Relaxed crystal structures

DyNi4P2 (P42/mnm), relaxed in r2SCAN:
{"group": "P4_2/mnm", "cell": {"a": 7.055, "c": 3.567}, "sites": [["Dy", "2a", 0, 0, 0], ["Ni", "8i", 0.1634, 0.5842, 0], ["P", "4f", 0.2793, 0.2793, 0]]}

NaNi4P2 (P42/mnm), relaxed in r2SCAN:
{"group": "P4_2/mnm", "cell": {"a": 7.023, "c": 3.479}, "sites": [["Na", "2a", 0, 0, 0], ["Ni", "8i", 0.1676, 0.5786, 0], ["P", "4f", 0.2717, 0.2717, 0]]}

NbNi4P2 (P42/mnm), relaxed in r2SCAN:
{"group": "P4_2/mnm", "cell": {"a": 6.794, "c": 3.509}, "sites": [["Nb", "2a", 0, 0, 0], ["Ni", "8i", 0.1692, 0.582, 0], ["P", "4f", 0.2789, 0.2789, 0]]}
